Relaxed structures: amorphous Sb48Ge17Te35

A learned potential made each cell by melting and quenching, and DFT then relaxed it at 0 K.

A cell of the glass, with its volume free (17 Ge, 48 Sb and 35 Te atoms), relaxed in r2SCAN+rVV10:
100
Lattice="14.8282 0 0 0 14.8282 0 0 0 14.8282" pbc="T T T"
Te 10.742 9.229 0.131
Ge 14.741 8.786 0.235
Ge 11.588 13.202 0.209
Sb 5.035 3.64 0.252
Ge 1.739 6.979 0.402
Sb 4.216 8.07 0.411
Te 0.034 3.013 0.462
Te 10.868 0.92 0.677
Te 13.061 6.7 0.745
Te 5.319 14.434 0.681
Te 2.577 11.137 1.222
Te 7.678 6.5 1.917
Te 1.535 0.21 2.023
Ge 0.96 5.064 1.959
Ge 8.403 9.225 1.98
Ge 13.113 1.718 2.23
Sb 5.328 11.785 2.245
Sb 11.084 11.824 2.48
Sb 8.461 13.004 2.596
Te 7.522 2.39 2.716
Te 3.368 4.095 2.661
Te 11.335 3.763 2.771
Sb 14.185 9.295 2.961
Ge 9.568 0.665 3.122
Sb 5.027 7.122 3.055
Ge 1.692 12.696 3.177
Sb 4.048 0.777 3.432
Sb 1.769 7.97 3.877
Sb 12.591 13.81 3.941
Sb 14.025 5.126 4.106
Te 6.148 9.551 4.112
Sb 11.757 7.535 4.205
Sb 14.5 11.702 4.598
Sb 3.953 12.964 4.575
Sb 10.191 9.932 5.025
Te 14.378 2.517 5.206
Sb 11.46 2.333 5.287
Sb 9.548 5.798 5.287
Sb 8.266 12.397 5.388
Sb 7.85 2.927 5.527
Te 6.625 0.185 5.613
Sb 3.276 9.798 5.595
Te 2.69 0.902 6.01
Sb 2.717 3.749 6.084
Sb 0.726 6.511 6.141
Sb 10.736 13.679 6.167
Te 5.961 6.328 6.445
Te 13.269 8.196 6.542
Ge 5.381 3.812 6.603
Te 8.815 8.311 6.974
Te 11.292 4.57 7.101
Sb 11.58 11.199 7.267
Sb 5.097 11.752 7.403
Sb 3.786 7.792 7.648
Te 1.234 10.165 7.668
Te 13.781 14.052 8.081
Ge 11.647 0.938 8.161
Sb 6.705 14.052 8.302
Sb 8.945 11.034 8.471
Sb 2.548 12.438 8.697
Te 8.22 2.419 8.775
Te 2.342 4.106 8.881
Sb 10.878 7.232 8.883
Sb 0.722 1.528 9.036
Ge 5.6 2.997 8.966
Sb 5.608 9.497 9.187
Sb 4.435 0.631 9.28
Te 8.373 6.136 9.903
Sb 10.25 14.008 9.853
Te 13.164 2.629 10.177
Sb 10.456 9.696 10.485
Ge 3.593 10.714 10.454
Ge 12.816 13.393 10.486
Sb 2.117 6.979 10.619
Te 14.072 11.111 10.754
Sb 9.466 3.51 11.221
Ge 5.09 3.965 11.224
Te 4.912 6.599 11.292
Te 1.425 0.178 11.43
Sb 7.05 13.027 11.524
Te 12.523 7.185 11.613
Sb 8.173 8.353 11.709
Sb 5.433 0.547 12.027
Te 2.024 9.388 12.097
Te 10.12 0.658 12.224
Sb 13.52 0.524 12.287
Te 4.668 11.88 12.531
Sb 7.065 2.883 12.677
Sb 3.085 3.135 12.944
Sb 1.329 5.501 12.996
Ge 10.268 7.316 13.048
Sb 10.573 11.512 13.119
Ge 13.389 10.606 13.327
Sb 13.215 4.852 13.402
Te 10.008 4.947 14.083
Sb 6.143 6.205 14.214
Sb 8.104 12.721 14.204
Te 14.157 13.024 14.442
Ge 2.887 13.667 14.637
Te 6.936 10.146 14.662

A cell of the glass, with its volume free (17 Ge, 48 Sb and 35 Te atoms), relaxed in r2SCAN+rVV10:
100
Lattice="14.8418 0 0 0 14.8418 0 0 0 14.8418" pbc="T T T"
Sb 11.73 6.732 0.19
Sb 10.491 10.924 0.21
Sb 14.075 1.991 0.314
Ge 11.447 2.641 0.697
Sb 3.151 3.901 0.733
Te 6.783 12.836 0.679
Te 9.606 0.772 0.961
Ge 5.806 4.27 1.146
Sb 2.64 10.686 1.08
Te 13.981 14.109 1.243
Sb 13.922 8.258 1.382
Sb 0.936 5.621 1.475
Sb 13.097 11.008 1.603
Sb 6.784 8.97 1.874
Sb 8.722 4.495 2.061
Sb 4.283 12.919 2.106
Sb 2.401 1.77 2.609
Te 9.44 8.337 2.644
Te 11.472 4.155 2.847
Sb 14.727 3.269 2.856
Sb 4.199 7.484 2.866
Te 6.318 0.75 3.1
Ge 8.578 2.036 3.11
Sb 9.397 12.685 3.424
Sb 11.68 14.545 3.401
Te 6.002 11.043 3.836
Te 1.749 6.641 3.986
Ge 8.622 6.179 4.08
Te 1.504 12.978 4.143
Ge 12.778 10.977 4.308
Te 3.834 3.43 4.514
Ge 3.802 9.647 4.625
Te 6.075 6.339 4.758
Sb 10.196 1.513 5.204
Sb 10.288 10.634 5.226
Te 11.855 7.1 5.407
Ge 5.583 1.54 5.546
Sb 13.201 13.385 5.506
Sb 14.38 9.285 5.718
Sb 3.554 14.43 5.686
Sb 8.536 14.09 5.812
Te 0.004 1.609 5.889
Sb 7.261 8.692 6.178
Sb 1.852 11.079 6.177
Ge 9.753 5.445 6.263
Te 7.693 3.211 6.409
Sb 1.652 3.932 6.385
Te 4.699 9.098 7.116
Sb 10.83 12.808 7.144
Sb 13.855 6.082 7.171
Ge 1.725 0.398 7.506
Sb 4.906 12.58 7.485
Sb 12.77 3.487 8.04
Te 3.954 5.787 8.027
Sb 13.168 10.621 8.01
Te 8.147 6.837 8.082
Sb 5.432 3.348 8.224
Sb 11.089 8.637 8.416
Te 0.665 13.013 8.399
Sb 7.896 11.008 8.659
Sb 6.122 0.068 8.825
Sb 2.495 2.617 8.865
Sb 9.781 0.963 9.021
Sb 12.521 0.223 9.529
Te 2.171 9.383 9.48
Ge 8.342 13.541 9.571
Te 0.142 4.206 9.727
Sb 13.135 7.112 9.829
Te 10.831 4.502 9.911
Sb 3.232 12.034 9.892
Ge 14.45 9.505 10.091
Sb 5.05 6.656 10.5
Sb 9.845 10.069 10.588
Sb 6.66 4.252 10.685
Te 5.933 10.894 10.708
Te 4.207 0.375 10.936
Te 11.872 12.567 10.879
Te 8.844 1.41 11.638
Te 13.183 1.437 12.02
Te 2.652 6.198 12.042
Ge 4.947 2.715 12.082
Ge 12.087 3.839 12.101
Te 8.775 7.872 12.113
Te 0.843 12.633 12.212
Ge 13.865 10.625 12.342
Sb 8.256 13.512 12.268
Sb 2.441 3.427 12.791
Sb 11.305 8.861 13.128
Te 13.72 5.59 13.215
Ge 5.694 14.299 13.442
Sb 10.951 13.376 13.452
Sb 4.133 9.889 13.566
Te 10.086 4.071 13.751
Te 0.636 8.852 13.94
Sb 6.976 10.299 14.142
Te 6.398 2.093 14.203
Te 6.221 6.295 14.277
Ge 3.664 7.28 14.468
Te 3.079 14.752 14.749
Ge 1.269 12.824 14.765

A cell of the glass, with its volume free (17 Ge, 48 Sb and 35 Te atoms), relaxed in r2SCAN+rVV10:
100
Lattice="14.6689 0 0 0 14.6689 0 0 0 14.6689" pbc="T T T"
Sb 11.532 13.894 0.096
Sb 7.693 6.62 0.248
Sb 9.793 2.85 0.339
Sb 14.579 10.479 0.332
Ge 1.305 3.022 0.66
Sb 8.045 11.797 0.751
Sb 0.371 5.674 0.891
Sb 3.218 7.007 1.181
Ge 3.791 10.839 1.154
Sb 11.925 5.451 1.32
Te 1.71 12.503 1.285
Sb 10.306 9.417 1.681
Te 5.913 3.435 1.907
Sb 12.074 11.689 1.926
Sb 3.553 0.339 2.318
Te 8.023 14.208 2.273
Sb 8.551 4.403 2.516
Sb 0.218 8.094 2.588
Te 6.126 8.505 2.678
Sb 14.244 14.577 2.732
Sb 1.374 2.08 3.215
Sb 12.029 7.615 3.211
Sb 3.463 5.019 3.412
Sb 11.723 1.025 3.602
Te 12.787 4.03 3.656
Sb 2.721 10.106 3.795
Sb 5.781 1.404 3.872
Sb 8.45 9.655 4.032
Te 11.06 12.874 4.263
Ge 5.107 6.877 4.52
Sb 6.371 11.783 4.485
Te 14.55 10.554 4.612
Te 8.819 2.588 4.767
Te 1.277 6.353 4.763
Ge 0.501 13.177 4.862
Sb 9.386 6.773 5.018
Sb 3.204 12.747 4.995
Sb 10.832 4.317 5.722
Sb 4.442 3.176 5.783
Sb 3.438 8.327 6.043
Ge 12.512 0.975 6.187
Te 6.882 5.912 6.198
Sb 10.845 10.325 6.192
Te 7.587 13.576 6.294
Te 5.952 9.831 6.489
Te 2.605 1.146 6.583
Ge 13.755 13.633 6.853
Te 13.719 3.153 7.067
Te 13.06 7.046 7.231
Sb 0.5 9.979 7.527
Sb 10.326 7.812 7.619
Te 2.735 11.783 7.618
Te 10.328 0.93 7.714
Ge 9.144 11.889 7.658
Te 2.594 4.96 7.814
Te 6.371 2.406 7.923
Sb 12.675 11.539 8.095
Sb 4.846 0.05 8.588
Ge 1.252 2.412 8.641
Sb 7.991 9.838 8.965
Te 0.332 14.244 9.075
Te 9.678 4.322 9.238
Ge 11.875 2.57 9.451
Sb 10.458 13.283 9.622
Sb 4.672 4.118 9.835
Ge 13.724 6.639 9.808
Sb 3.098 8.583 9.806
Ge 1.599 6.321 9.857
Te 6.196 6.995 9.882
Sb 5.704 11.054 10.211
Ge 8.464 2.048 10.318
Te 3.517 1.554 10.58
Sb 12.777 9.053 10.637
Te 0.799 10.173 10.657
Te 6.76 13.642 10.767
Ge 12.895 14.62 10.938
Te 9.876 10.578 11.015
Sb 10.285 6.055 11.43
Sb 12.888 4.719 11.528
Sb 0.029 1.84 11.792
Te 2.888 12.785 11.814
Te 2.346 4.757 11.865
Te 10.61 1.579 11.957
Te 6.873 3.339 12.095
Sb 4.691 7.811 12.123
Ge 6.103 10.036 12.674
Sb 0.011 6.683 12.919
Te 13.119 12.499 12.851
Ge 4.979 13.897 13.019
Te 8.439 8.92 13.177
Sb 9.123 13.476 13.242
Ge 8.809 4.737 13.316
Te 12.402 8.425 13.415
Sb 1.283 14.432 13.488
Te 2.444 9.3 14.038
Sb 5.035 5.653 14.073
Sb 3.607 1.532 14.268
Ge 5.605 11.834 14.336
Te 13.633 2.224 14.397
Sb 7.576 0.989 14.513

A cell of the glass, with its volume free (17 Ge, 48 Sb and 35 Te atoms), relaxed in r2SCAN+rVV10:
100
Lattice="14.8159 0 0 0 14.8159 0 0 0 14.8159" pbc="T T T"
Ge 0.992 8.047 0.214
Sb 9.513 13.469 0.459
Sb 12.316 14.578 0.462
Te 0.5 1.102 0.567
Te 14.808 5.611 0.588
Te 6.398 11.237 0.634
Sb 11.086 9.386 0.865
Te 11.311 2.386 0.985
Sb 5.041 1.373 1.143
Ge 2.777 9.579 1.399
Te 8.401 8.136 1.508
Te 14.071 11.489 1.549
Te 4.344 7.425 2.071
Sb 8.817 1.316 2.178
Sb 2.077 4.741 2.267
Sb 2.705 13.971 2.302
Te 9.951 11.862 2.718
Sb 0.274 2.501 2.962
Sb 5.333 3.404 3.225
Sb 12.673 13.422 3.175
Sb 10.966 5.732 3.298
Te 13.043 7.8 3.284
Ge 12.603 3.476 3.377
Sb 8.224 3.857 3.393
Sb 0.788 10.016 3.458
Sb 7.274 9.801 3.584
Te 6.504 14.223 3.672
Sb 3.565 11.518 3.763
Ge 0.498 13.872 3.899
Sb 11.396 1.477 4.684
Sb 0.441 6.496 4.721
Sb 6.752 7.198 4.749
Sb 4.508 1.165 4.783
Sb 12.016 10.052 4.893
Ge 9.312 9.709 5.327
Ge 8.748 14.16 5.275
Sb 0.868 1.109 5.609
Sb 1.379 11.949 5.583
Sb 4.215 8.253 5.658
Sb 13.628 4.448 5.876
Sb 9.411 3.13 5.977
Te 2.645 4.343 5.998
Sb 10.984 5.66 6.214
Ge 5.749 11.884 6.189
Te 11.86 13.274 6.646
Te 8.513 11.824 6.75
Sb 0.692 8.35 6.902
Sb 13.104 1.024 6.966
Te 8.397 7.841 6.97
Ge 4.266 6.052 7.18
Sb 5.355 2.101 7.413
Sb 12.736 8.845 7.403
Te 6.504 4.705 7.543
Sb 7.738 0.522 7.651
Ge 0.693 3.83 7.837
Te 4.838 9.927 7.799
Te 1.677 14.373 8.201
Sb 13.567 11.522 8.422
Te 5.586 13.574 8.365
Ge 0.961 6.256 8.597
Sb 2.569 1.952 9.515
Sb 10.675 2.078 9.479
Te 3.362 6.803 9.502
Sb 10.32 13.969 9.486
Te 10.617 6.484 9.89
Te 11.443 10.727 10.111
Te 8.077 2.872 10.203
Sb 12.823 4.58 10.162
Sb 7.179 11.709 10.155
Te 0.929 10.453 10.379
Ge 2.495 12.781 10.522
Te 14.54 6.768 10.855
Te 6.858 6.861 11.004
Sb 12.748 14.397 11.05
Sb 4.515 4.132 11.199
Te 0.395 2.373 11.329
Te 4.6 1.219 11.442
Te 4.788 11.123 11.659
Te 8.298 13.788 11.692
Sb 8.962 5.083 11.872
Sb 8.294 9.189 11.901
Ge 10.956 8.244 12.026
Ge 10.965 1.451 12.126
Ge 12.283 12.065 12.234
Sb 1.784 4.601 12.404
Te 12.236 3.791 12.78
Te 1.43 14.053 12.762
Sb 14.72 11.112 12.942
Te 2.794 8.094 13.026
Sb 10.106 11.244 13.596
Te 13.574 8.612 13.68
Sb 5.15 13.065 13.678
Ge 5.022 4.851 13.817
Ge 6.897 8.968 14.216
Te 10.533 6.737 14.279
Ge 4.95 7.293 14.313
Sb 7.475 1.679 14.411
Te 7.472 4.492 14.701
Sb 2.535 12.316 14.729
Sb 3.06 3.212 14.78

A cell of the glass, with its volume free (17 Ge, 48 Sb and 35 Te atoms), relaxed in r2SCAN+rVV10:
100
Lattice="14.7457 0 0 0 14.7457 0 0 0 14.7457" pbc="T T T"
Te 8.968 13.051 0.118
Ge 9.708 9.058 0.156
Ge 7.212 4.88 0.381
Te 6.392 2.224 0.744
Sb 14.381 5.079 0.858
Te 4.032 6.216 0.864
Ge 3.344 13.221 0.907
Te 9.997 4.266 1.077
Te 1.936 1.436 1.538
Sb 2.226 9.296 1.913
Te 12.24 11.075 2.072
Ge 1.838 5.624 2.307
Sb 13.963 13.323 2.417
Sb 13.365 7.317 2.523
Sb 10.385 14.393 2.488
Te 5.533 13.104 2.565
Sb 8.885 2.12 2.697
Sb 9.883 8.623 2.839
Te 7.638 6.887 2.869
Sb 5.988 10.336 2.868
Te 1.701 11.889 3.032
Te 13.614 2.183 3.258
Sb 5.627 3.791 3.374
Sb 2.672 3.385 3.523
Sb 1.069 7.666 4.057
Sb 8.552 10.87 4.151
Ge 8.307 13.601 4.18
Sb 12.277 5.365 4.392
Sb 6.201 1.231 4.681
Ge 11.792 0.792 4.846
Te 13.329 13.301 5.15
Sb 9.92 3.221 5.17
Te 4.193 5.678 5.249
Sb 2.067 0.088 5.27
Sb 7.955 5.383 5.273
Te 4.518 9.756 5.251
Sb 0.535 2.56 5.47
Te 11.999 9.848 5.487
Sb 10.329 7.114 5.649
Sb 0.01 10.099 6.013
Ge 4.158 1.416 6.375
Sb 14.409 5.534 6.35
Sb 4.561 12.347 6.37
Te 9.594 14.044 6.535
Sb 8.066 9.495 6.68
Sb 8.07 1.71 6.889
Ge 4.031 3.82 7.055
Te 12.504 1.837 7.384
Sb 0.694 13.892 7.6
Sb 14.191 8.046 7.888
Sb 10.611 10.444 7.894
Sb 6.897 11.812 8.026
Ge 12.831 4.351 8.235
Sb 2.351 11.557 8.192
Te 10.516 6.027 8.342
Te 3.169 7.246 8.287
Te 6.297 4.288 8.351
Sb 2.03 4.61 8.668
Sb 4.638 0.414 8.836
Sb 12.082 13.347 8.976
Te 1.913 1.327 9.104
Ge 11.777 8.283 9.103
Te 7.195 7.895 9.612
Te 9.77 2.392 10.03
Sb 5.47 10.278 10.024
Sb 1.282 8.352 10.143
Ge 5.423 2.631 10.207
Te 7.456 14.143 10.248
Ge 4.984 6.327 10.282
Te 13.644 11.332 10.43
Te 3.455 12.513 10.598
Te 13.454 0.477 10.712
Sb 13.757 4.063 10.957
Te 9.476 10.889 11.123
Sb 10.123 13.673 11.187
Sb 3.193 3.911 11.302
Ge 14.321 6.697 11.545
Sb 10.95 4.387 11.739
Sb 7.519 1.886 11.756
Sb 12.356 8.58 11.787
Sb 1.603 0.18 11.912
Ge 8.682 7.223 11.853
Te 3.951 8.161 12.102
Te 7.121 5.034 12.377
Sb 6.937 11.403 12.363
Ge 12.938 13.152 12.439
Sb 1.754 10.719 12.779
Te 4.346 0.178 13.11
Ge 2.909 6.07 13.244
Sb 0.469 2.655 13.365
Sb 10.469 2.341 13.75
Ge 0.582 6.761 13.78
Te 7.29 8.761 13.767
Te 0.498 13.034 13.988
Te 11.182 7.004 14.114
Sb 11.104 11.328 14.24
Te 4.124 10.976 14.349
Sb 3.735 2.59 14.389
Te 12.935 1.257 14.551
Sb 0.12 9.211 14.721

A cell of the glass, with its volume free (17 Ge, 48 Sb and 35 Te atoms), relaxed in r2SCAN+rVV10:
100
Lattice="14.8433 0 0 0 14.8433 0 0 0 14.8433" pbc="T T T"
Sb 10.1 10.103 0.23
Te 3.49 5.899 0.561
Sb 1.751 3.626 0.934
Ge 6.919 7.759 1.004
Te 3.468 9.335 1.077
Sb 11.978 13.801 1.201
Sb 4.742 12.631 1.263
Sb 9.558 7.457 1.445
Sb 11.477 3.121 1.621
Te 5.083 0.631 1.701
Sb 7.079 3.678 1.736
Ge 10.092 0.806 1.781
Te 12.907 8.896 2.076
Ge 5.687 5.939 2.15
Te 9.822 11.959 2.329
Te 0.687 12.278 2.374
Sb 14.771 5.224 2.68
Te 6.543 9.57 2.943
Te 1.639 1.291 3.143
Sb 9.468 4.623 3.089
Sb 3.156 11.236 3.241
Te 1.725 7.11 3.771
Ge 8.773 8.472 3.839
Sb 12.974 14.692 3.793
Sb 12.397 11.03 3.901
Ge 12.683 2.474 3.999
Ge 9.414 0.411 4.206
Ge 5.92 1.343 4.201
Ge 0.182 3.16 4.353
Ge 5.21 6.997 4.417
Te 7.225 13.763 4.577
Sb 12.262 6.886 4.742
Sb 0.733 13.871 4.736
Te 4.632 4.201 4.905
Sb 8.82 2.771 5.31
Te 7.737 6.54 5.332
Sb 10.016 10.23 5.445
Ge 14.645 7.854 5.486
Sb 3.646 1.033 5.781
Te 14.728 10.458 5.786
Sb 11.15 13.824 5.791
Te 3.527 13.062 6.012
Ge 11.394 2.853 6.052
Sb 2.656 5.572 6.397
Ge 11.949 5.134 6.749
Sb 1.079 3.112 6.914
Sb 5.908 10.442 6.854
Sb 11.772 8.702 7.099
Te 3.326 9.487 7.184
Sb 8.184 13.357 7.276
Sb 6.178 3.929 7.739
Sb 11.693 0.874 7.914
Ge 14.1 4.833 7.859
Te 0.364 7.219 8.005
Te 8.49 1.18 8.149
Te 14.656 14.797 8.096
Sb 10.337 6.536 8.332
Te 7.484 8.581 8.378
Te 4.719 1.518 8.523
Sb 5.686 12.767 8.57
Te 4.361 5.772 8.864
Sb 14.09 12.07 8.858
Te 10.726 10.771 9.411
Sb 2.584 3.146 9.97
Sb 2.987 8.948 9.957
Te 7.995 4.526 10.056
Sb 2.878 13.854 10.07
Te 13.243 4.087 10.199
Ge 8.378 10.109 10.353
Ge 6.59 6.781 10.512
Sb 1.421 11.384 10.731
Te 9.109 14.539 10.687
Sb 11.774 6.395 10.921
Sb 13.836 8.572 10.886
Sb 6.991 12.358 11.209
Sb 1.101 0.959 11.318
Te 1.752 5.762 11.712
Te 13.513 12.779 11.665
Sb 4.769 2.925 11.866
Sb 4.771 10.181 11.9
Te 8.737 8.093 12.121
Sb 11.939 10.444 12.061
Sb 12.189 0.924 12.47
Sb 4.509 14.017 12.474
Sb 8.111 2.246 12.6
Sb 4.591 5.65 12.748
Te 10.7 3.253 13.171
Sb 0.089 4.043 13.386
Te 10.291 13.735 13.385
Sb 2.98 1.451 13.546
Sb 0.316 8.131 13.465
Ge 6.575 8.88 13.577
Ge 2.546 10.256 13.566
Te 7.47 4.799 14.011
Te 13.165 6.039 14.264
Te 7.592 11.184 14.335
Sb 2.516 12.902 14.276
Te 13.899 0.917 14.726
Te 13.907 10.46 14.704
Sb 8.109 0.184 14.841
